Relaxed structures from a DFT study of the (10-14)[1-210] symmetric tilt grain boundary in hcp Ru

They can include metastable forms and reference structures, such as a clean host or a free molecule. Learned potentials proposed many of the starting structures, and made any amorphous part.

One form of the boundary (Ru56), relaxed in r2SCAN:
{"group": "Pmn2_1", "cell": {"a": 2.704, "b": 10.291, "c": 27.53}, "sites": [["Ru", "2a", 0, 0.009, 0.0795], ["Ru", "2a", 0, 0.0113, 0.6598], ["Ru", "2a", 0, 0.0196, 0.4078], ["Ru", "2a", 0, 0.0811, 0.3224], ["Ru", "2a", 0, 0.1363, 0.829], ["Ru", "2a", 0, 0.1804, 0.9365], ["Ru", "2a", 0, 0.1985, 0.1982], ["Ru", "2a", 0, 0.2016, 0.5473], ["Ru", "2a", 0, 0.2521, 0.4534], ["Ru", "2a", 0, 0.3647, 0.7889], ["Ru", "2a", 0, 0.3676, 0.0551], ["Ru", "2a", 0, 0.3728, 0.6867], ["Ru", "2a", 0, 0.4246, 0.592], ["Ru", "2a", 0, 0.425, 0.1487], ["Ru", "2a", 0, 0.4361, 0.3347], ["Ru", "2a", 0, 0.4618, 0.2407], ["Ru", "2a", 0, 0.5366, 0.9157], ["Ru", "2a", 0, 0.5906, 0.0101], ["Ru", "2a", 0, 0.6151, 0.4729], ["Ru", "2a", 0, 0.6681, 0.3737], ["Ru", "2a", 0, 0.7294, 0.7782], ["Ru", "2a", 0, 0.7597, 0.8738], ["Ru", "2a", 0, 0.7838, 0.6152], ["Ru", "2a", 0, 0.786, 0.1293], ["Ru", "2a", 0, 0.8117, 0.2354], ["Ru", "2a", 0, 0.8376, 0.5202], ["Ru", "2a", 0, 0.9533, 0.9876], ["Ru", "2a", 0, 0.974, 0.7487]]}

One form of the boundary (Ru52), relaxed in r2SCAN:
{"group": "Pmma", "cell": {"a": 25.777, "b": 2.704, "c": 10.291}, "sites": [["Ru", "2e", 0.25, 0, 0.6254], ["Ru", "2f", 0.25, 0.5, 0.0533], ["Ru", "4i", 0.025, 0, 0.3842], ["Ru", "4i", 0.0514, 0, 0.0257], ["Ru", "4i", 0.0994, 0, 0.8032], ["Ru", "4i", 0.1214, 0, 0.4413], ["Ru", "4i", 0.1799, 0, 0.2173], ["Ru", "4i", 0.2007, 0, 0.8579], ["Ru", "4j", 0.0111, 0.5, 0.8209], ["Ru", "4j", 0.0621, 0.5, 0.5969], ["Ru", "4j", 0.0908, 0.5, 0.2301], ["Ru", "4j", 0.1408, 0.5, 0.0093], ["Ru", "4j", 0.1619, 0.5, 0.6521], ["Ru", "4j", 0.2043, 0.5, 0.4258]]}

One form of the boundary (Ru50), relaxed in r2SCAN:
{"group": "Pmc2_1", "cell": {"a": 2.704, "b": 10.291, "c": 24.616}, "sites": [["Ru", "2a", 0, 0.0579, 0.8573], ["Ru", "2a", 0, 0.0765, 0.152], ["Ru", "2a", 0, 0.1049, 0.2551], ["Ru", "2a", 0, 0.1145, 0.5263], ["Ru", "2a", 0, 0.17, 0.4264], ["Ru", "2a", 0, 0.2452, 0.9964], ["Ru", "2a", 0, 0.2958, 0.6889], ["Ru", "2a", 0, 0.3001, 0.105], ["Ru", "2a", 0, 0.3415, 0.58], ["Ru", "2a", 0, 0.3457, 0.2898], ["Ru", "2a", 0, 0.4223, 0.8397], ["Ru", "2a", 0, 0.4666, 0.9459], ["Ru", "2b", 0.5, 0.0401, 0.9546], ["Ru", "2b", 0.5, 0.0795, 0.7156], ["Ru", "2b", 0.5, 0.0909, 0.062], ["Ru", "2b", 0.5, 0.1364, 0.6158], ["Ru", "2b", 0.5, 0.1574, 0.3384], ["Ru", "2b", 0.5, 0.2273, 0.7946], ["Ru", "2b", 0.5, 0.2611, 0.9031], ["Ru", "2b", 0.5, 0.2794, 0.1982], ["Ru", "2b", 0.5, 0.3268, 0.4881], ["Ru", "2b", 0.5, 0.3773, 0.3841], ["Ru", "2b", 0.5, 0.4493, 0.0383], ["Ru", "2b", 0.5, 0.4618, 0.7505], ["Ru", "2b", 0.5, 0.4933, 0.6441]]}

The cleaved cell (Ru52), relaxed in r2SCAN:
52
Lattice="2.7041 0 0 0 10.2914 0 0 0 38.7775" pbc="T T F"
Ru 0.002 4.319 7.106
Ru 1.354 8.741 7.42
Ru 1.354 2.286 8.004
Ru 0.002 6.707 8.267
Ru 0.002 0.11 8.857
Ru 1.354 4.534 9.225
Ru 1.354 8.236 9.876
Ru 0.002 2.388 10.205
Ru 0.002 6.126 10.831
Ru 1.354 0.258 11.146
Ru 1.354 3.986 11.802
Ru 0.002 8.43 12.168
Ru 0.002 1.83 12.762
Ru 1.354 6.333 13.09
Ru 1.354 10.026 13.793
Ru 0.002 4.137 14.055
Ru 0.002 7.923 14.801
Ru 1.354 2.026 15.034
Ru 1.354 5.747 15.581
Ru 0.002 10.194 16.1
Ru 0.002 3.585 16.638
Ru 1.354 8.052 17.081
Ru 1.354 1.463 17.639
Ru 0.002 5.9 17.727
Ru 1.354 3.861 18.912
Ru 0.002 9.76 18.913
Ru 0.002 5.924 20.084
Ru 1.354 1.47 20.18
Ru 1.354 8.063 20.73
Ru 0.002 3.597 21.189
Ru 0.002 10.199 21.729
Ru 1.354 5.758 22.233
Ru 1.354 2.036 22.787
Ru 0.002 7.931 23.021
Ru 0.002 4.161 23.762
Ru 1.354 10.039 24.019
Ru 1.354 6.34 24.725
Ru 0.002 1.866 25.049
Ru 0.002 8.446 25.65
Ru 1.354 3.983 26.03
Ru 1.354 0.27 26.638
Ru 0.002 6.124 26.978
Ru 0.002 2.4 27.66
Ru 1.354 8.269 27.94
Ru 1.354 4.535 28.591
Ru 0.002 0.091 28.906
Ru 0.002 6.686 29.544
Ru 1.354 2.258 29.944
Ru 1.354 8.853 30.513
Ru 0.002 4.437 30.789
Ru 0.002 0.585 31.373
Ru 1.354 6.474 31.672

The cleaved cell (Ru52, net moment 1 μB), relaxed in r2SCAN:
52
Lattice="2.7041 0 0 0 10.2914 0 0 0 38.7775" pbc="T T F"
Ru 0.002 0.615 6.784
Ru 0.002 4.34 7.398
Ru 1.354 8.874 7.689
Ru 1.354 2.296 8.206
Ru 0.002 6.699 8.552
Ru 0.002 0.088 9.242
Ru 1.354 4.558 9.526
Ru 1.354 8.261 10.187
Ru 0.002 2.41 10.497
Ru 0.002 6.14 11.126
Ru 1.354 0.272 11.485
Ru 1.354 3.995 12.097
Ru 0.002 8.448 12.484
Ru 0.002 1.868 13.091
Ru 1.354 6.341 13.388
Ru 1.354 10.039 14.108
Ru 0.002 4.167 14.362
Ru 0.002 7.94 15.114
Ru 1.354 2.036 15.351
Ru 1.354 5.764 15.889
Ru 0.002 10.209 16.41
Ru 0.002 3.605 16.938
Ru 1.354 8.066 17.398
Ru 1.354 1.472 17.959
Ru 0.002 5.927 18.042
Ru 1.354 3.863 19.212
Ru 0.002 9.758 19.196
Ru 0.002 5.898 20.399
Ru 1.354 1.465 20.495
Ru 1.354 8.055 21.034
Ru 0.002 3.578 21.491
Ru 0.002 10.186 22.034
Ru 1.354 5.746 22.541
Ru 1.354 2.03 23.1
Ru 0.002 7.915 23.326
Ru 0.002 4.136 24.069
Ru 1.354 10.026 24.325
Ru 1.354 6.335 25.027
Ru 0.002 1.833 25.377
Ru 0.002 8.429 25.959
Ru 1.354 3.979 26.323
Ru 1.354 0.258 26.96
Ru 0.002 6.112 27.291
Ru 0.002 2.381 27.952
Ru 1.354 8.242 28.235
Ru 1.354 4.504 28.903
Ru 0.002 0.123 29.273
Ru 0.002 6.672 29.87
Ru 1.354 2.228 30.132
Ru 1.354 8.756 30.714
Ru 0.002 4.401 31.076
Ru 1.354 6.411 31.994
